Relaxed structures from a DFT study of an interstitial N2 molecule in amorphous Ga-Zn oxide (Ga:Zn = 1:1)

They can include metastable forms and reference structures, such as a clean host or a free molecule. Learned potentials proposed many of the starting structures, and made any amorphous part.

A periodic cell (Ga36N2O90Zn36), relaxed in r2SCAN:
164
Lattice="12.6926 0 0 0 12.6926 0 0 0 12.6926" pbc="T T T"
Zn 10.662 2.756 0.139
O 10.965 7.881 0.147
O 4.274 9.383 0.075
O 5.569 3.06 0.239
Ga 7.312 6.82 0.348
O 7.598 0.012 0.351
O 1.983 3.458 0.42
O 11.598 4.782 0.411
O 4.278 12.616 0.433
O 8.701 2.981 0.724
O 8.827 5.84 0.723
Ga 1.175 1.862 0.805
Ga 2.511 9.221 0.765
Zn 7.268 10.744 0.776
O 9.266 10.469 1.108
Ga 8.173 1.347 1.441
O 12.147 2.296 1.371
O 2.212 10.987 1.395
O 11.944 11.776 1.511
O 3.99 5.412 1.573
O 6.095 7.292 1.63
Ga 5.121 8.824 1.583
O 0.635 8.908 1.617
Ga 3.318 12.391 1.964
Ga 5.76 3.04 2.106
Zn 2.807 4.058 2.132
Ga 10.154 11.708 2.101
O 2.072 1.068 2.224
Ga 0.591 10.702 2.195
O 9.676 0.759 2.305
Zn 12.139 4.258 2.257
O 6.682 4.602 2.311
Zn 8.724 4.564 2.274
O 3.408 8.368 2.255
O 6.055 10.245 2.25
O 6.76 1.608 2.594
Ga 5.381 5.903 2.641
Zn 11.108 1.851 3.025
Ga 12.579 7.921 2.958
O 4.267 3.04 3.202
O 10.421 3.683 3.155
O 1.236 3.889 3.232
O 12.376 6.046 3.197
O 10.883 8.342 3.393
O 4.16 12.161 3.623
O 8.802 5.806 3.787
Zn 5.987 0.329 3.851
Zn 1.567 2.01 3.865
Ga 2.817 7.939 3.931
Zn 10.48 6.563 3.974
O 7.899 8.844 3.977
Ga 6.731 10.199 4.002
O 0.697 10.873 3.979
O 10.306 11.427 3.961
O 7.571 11.869 4.013
O 5.533 6.722 4.239
Ga 1.14 5.451 4.329
O 2.871 6.131 4.341
Zn 9.702 9.412 4.322
O 12.466 1.33 4.361
O 0.999 7.956 4.401
Zn 7.449 7.026 4.461
Zn 12.082 12.039 4.596
N 6.927 3.803 4.874
Ga 4.365 2.768 5.026
Zn 10.141 4.132 5.002
O 3.111 9.344 5.054
Ga 3.848 11.018 5.098
N 7.968 3.811 5.21
Ga 8.928 11.901 5.251
O 5.655 1.494 5.412
O 2.672 2.149 5.515
Zn 1.173 9.671 5.457
O 5.631 10.592 5.477
Zn 4.372 6.217 5.677
O 0.645 4.648 5.872
O 10.563 5.869 5.925
O 9.268 10.248 6.021
O 10.674 2.688 6.139
O 4.458 4.292 6.088
Ga 12.134 1.631 6.213
O 7.666 6.886 6.404
O 2.679 11.615 6.438
O 11.852 12.488 6.454
O 8.492 0.351 6.622
Zn 1.869 3.584 6.843
Zn 2.353 0.799 6.939
O 12.607 9.623 6.919
Ga 6.575 1.456 7
Zn 12.075 5.451 7.063
Ga 9.271 6.477 7.094
O 4.645 7.294 7.249
O 0.758 2.012 7.45
Zn 6.038 10.737 7.39
Zn 9.571 1.873 7.459
O 7.823 2.687 7.61
Ga 9.362 9.689 7.74
Zn 6.472 7.116 7.829
Ga 12.194 11.272 7.765
Ga 4.599 4.104 7.91
O 6.166 12.662 8.05
O 5.24 2.395 8.117
O 0.501 6.652 8.1
O 9.842 7.955 8.087
Ga 0.485 8.432 8.232
O 2.868 4.056 8.436
O 8.91 5.226 8.417
O 4.516 10.172 8.381
O 7.716 10.278 8.439
Ga 2.826 11.069 8.357
Zn 8.19 12.194 8.424
Ga 3.905 8.415 8.488
O 2.2 9.138 8.505
O 3.203 0.262 8.645
O 10.548 10.902 8.555
Ga 7.466 4.076 8.749
O 11.516 4.478 8.719
O 5.936 5.11 8.694
O 10.898 1.349 8.792
O 0.927 11.458 8.939
Zn 12.332 2.687 9.108
Ga 4.832 0.941 9.176
O 7.148 7.632 9.624
Zn 0.189 5.552 9.666
Ga 9.969 4.458 9.881
Zn 9.132 7.446 9.887
O 12.562 8.894 9.927
O 8.546 0.318 10.11
O 4.147 7.578 10.093
Ga 2.682 3.619 10.264
Zn 5.652 6.419 10.327
Zn 11.036 10.161 10.271
Ga 10.106 1.268 10.443
O 0.845 3.645 10.364
O 8.168 3.709 10.384
Zn 7.303 9.446 10.373
Zn 2.25 0.369 10.602
Ga 1.225 10.205 10.562
O 2.845 11.181 10.645
O 3.412 1.978 10.652
O 5.706 0.76 10.756
O 10.175 6.08 10.777
O 9.425 9.295 10.794
O 10.653 3.021 10.896
O 3.518 5.06 11.04
Zn 2.627 6.913 10.992
O 0.804 6.294 11.344
Ga 7.198 12.571 11.273
O 6.525 10.831 11.473
O 12.377 10.852 11.505
Zn 12.629 8.01 11.831
O 1.758 8.775 11.819
Zn 4.467 11.06 11.823
O 6.384 5.628 11.95
O 10.627 0.623 12.076
O 0.973 0.701 12.074
Zn 4.617 1.558 12.193
Zn 7.422 3.856 12.152
Zn 0.644 4.519 12.198
Ga 12.146 12.4 12.409
Zn 4.606 4.799 12.56
Ga 10.442 6.1 12.601
O 7.75 8.524 12.601
Ga 9.52 9.042 12.65

A periodic cell (Ga36N2O90Zn36), relaxed in HSE06:
164
Lattice="12.6926 0 0 0 12.6926 0 0 0 12.6926" pbc="T T T"
Zn 10.657 2.756 0.133
O 10.964 7.876 0.141
O 4.27 9.393 0.083
O 5.569 3.057 0.243
O 7.597 0.016 0.35
O 1.968 3.453 0.432
O 11.602 4.788 0.41
Ga 7.317 6.815 0.357
O 4.261 12.622 0.437
O 8.697 2.975 0.722
O 8.831 5.842 0.73
Ga 1.166 1.86 0.813
Ga 2.51 9.23 0.768
Zn 7.275 10.742 0.776
O 9.272 10.466 1.107
Ga 8.168 1.349 1.44
O 12.141 2.297 1.37
O 2.21 10.984 1.418
O 11.938 11.766 1.498
O 3.998 5.4 1.577
O 6.086 7.29 1.621
Ga 5.117 8.821 1.579
O 0.63 8.909 1.622
Ga 3.31 12.395 1.969
Ga 5.761 3.044 2.105
Zn 2.809 4.049 2.131
Ga 10.153 11.713 2.091
O 2.07 1.072 2.228
O 3.405 8.362 2.244
O 6.06 10.229 2.249
Ga 0.581 10.699 2.192
O 9.672 0.758 2.294
Zn 12.137 4.264 2.256
O 6.68 4.601 2.314
Zn 8.724 4.575 2.286
O 6.757 1.611 2.588
Ga 5.384 5.902 2.638
Zn 11.101 1.857 3.02
Ga 12.573 7.919 2.954
O 4.273 3.038 3.204
O 10.429 3.689 3.162
O 1.237 3.897 3.237
O 12.383 6.05 3.199
O 10.89 8.34 3.416
O 4.159 12.157 3.62
O 8.812 5.809 3.798
Zn 5.983 0.342 3.856
Zn 1.554 2.014 3.868
Ga 2.812 7.943 3.917
Zn 10.489 6.565 3.993
O 7.888 8.851 3.995
Ga 6.717 10.198 4.003
O 0.657 10.863 3.974
O 10.284 11.441 3.952
O 7.55 11.866 4.031
O 5.536 6.706 4.236
Ga 1.145 5.458 4.326
O 2.869 6.146 4.341
Zn 9.688 9.425 4.301
O 12.457 1.326 4.363
O 1 7.95 4.385
Zn 7.45 7.026 4.468
Zn 12.059 12.04 4.596
N 6.917 3.815 4.885
Ga 4.357 2.772 5.026
Zn 10.155 4.128 5.011
O 3.099 9.354 5.024
Ga 3.845 11.018 5.094
N 7.958 3.798 5.193
Ga 8.912 11.896 5.253
O 5.653 1.51 5.415
Zn 1.16 9.659 5.436
O 2.673 2.144 5.515
O 5.619 10.58 5.474
Zn 4.37 6.218 5.674
O 0.667 4.674 5.878
O 10.566 5.864 5.938
O 9.285 10.256 6.017
O 10.685 2.679 6.137
O 4.443 4.289 6.095
Ga 12.139 1.62 6.216
O 7.676 6.877 6.408
O 2.696 11.616 6.443
O 11.883 12.481 6.459
O 8.494 0.35 6.62
Zn 1.877 3.583 6.838
Zn 2.354 0.795 6.945
O 12.625 9.61 6.923
Ga 6.567 1.466 7.002
Zn 12.088 5.462 7.067
Ga 9.275 6.474 7.1
O 4.648 7.301 7.248
Zn 9.565 1.875 7.441
O 0.759 2.018 7.443
Zn 6.027 10.743 7.389
O 7.816 2.691 7.603
Ga 9.368 9.694 7.731
Zn 6.474 7.11 7.819
Ga 12.209 11.255 7.759
Ga 4.602 4.101 7.912
O 6.163 12.669 8.041
O 5.244 2.396 8.129
O 0.507 6.658 8.109
O 9.831 7.959 8.082
Ga 0.504 8.434 8.239
O 2.877 4.048 8.44
O 8.913 5.223 8.416
O 4.517 10.167 8.387
O 7.725 10.286 8.426
Ga 2.831 11.065 8.358
Zn 8.175 12.203 8.423
Ga 3.911 8.411 8.494
O 2.212 9.133 8.509
O 10.567 10.886 8.546
O 3.209 0.256 8.649
Ga 7.47 4.077 8.744
O 11.511 4.49 8.726
O 5.94 5.103 8.69
O 10.883 1.364 8.79
O 0.937 11.442 8.931
Zn 12.321 2.699 9.098
Ga 4.831 0.938 9.175
O 7.15 7.64 9.616
Zn 0.197 5.55 9.665
Ga 9.964 4.463 9.884
Zn 9.135 7.453 9.885
O 12.576 8.896 9.929
O 8.537 0.324 10.111
O 4.151 7.563 10.089
Ga 2.682 3.615 10.262
Zn 5.676 6.43 10.326
Zn 11.044 10.154 10.263
Ga 10.098 1.273 10.437
O 0.848 3.646 10.359
O 8.163 3.713 10.377
Zn 7.321 9.457 10.36
Zn 2.256 0.366 10.617
Ga 1.228 10.206 10.565
O 2.841 11.181 10.648
O 3.409 1.977 10.652
O 5.695 0.736 10.753
O 10.154 6.077 10.787
O 9.432 9.297 10.801
O 10.637 3.023 10.892
Zn 2.637 6.905 11.003
O 3.502 5.048 11.056
O 0.807 6.296 11.343
Ga 7.197 12.57 11.277
O 6.538 10.829 11.476
O 12.382 10.859 11.492
Zn 12.637 8.008 11.832
O 1.76 8.782 11.829
Zn 4.468 11.065 11.83
O 6.388 5.633 11.953
O 10.636 0.622 12.055
O 0.971 0.699 12.087
Zn 7.424 3.856 12.149
Zn 4.622 1.557 12.188
Zn 0.649 4.522 12.193
Ga 12.146 12.398 12.401
Zn 4.616 4.8 12.56
Ga 10.441 6.099 12.603
O 7.766 8.509 12.606
Ga 9.523 9.038 12.653
